Relaxed crystal structures

YbPt (Pm-3m), relaxed in PBE:
{"group": "Pm-3m", "cell": {"a": 3.474}, "sites": [["Yb", "1a", 0, 0, 0], ["Pt", "1b", 0.5, 0.5, 0.5]]}

CaPt (Pm-3m), relaxed in PBE:
{"group": "Pm-3m", "cell": {"a": 3.494}, "sites": [["Ca", "1a", 0, 0, 0], ["Pt", "1b", 0.5, 0.5, 0.5]]}

YbIr (Pm-3m), relaxed in PBE:
{"group": "Pm-3m", "cell": {"a": 3.385}, "sites": [["Yb", "1a", 0, 0, 0], ["Ir", "1b", 0.5, 0.5, 0.5]]}

GdRh (Pm-3m), relaxed in PBE:
{"group": "Pm-3m", "cell": {"a": 3.462}, "sites": [["Gd", "1a", 0, 0, 0], ["Rh", "1b", 0.5, 0.5, 0.5]]}
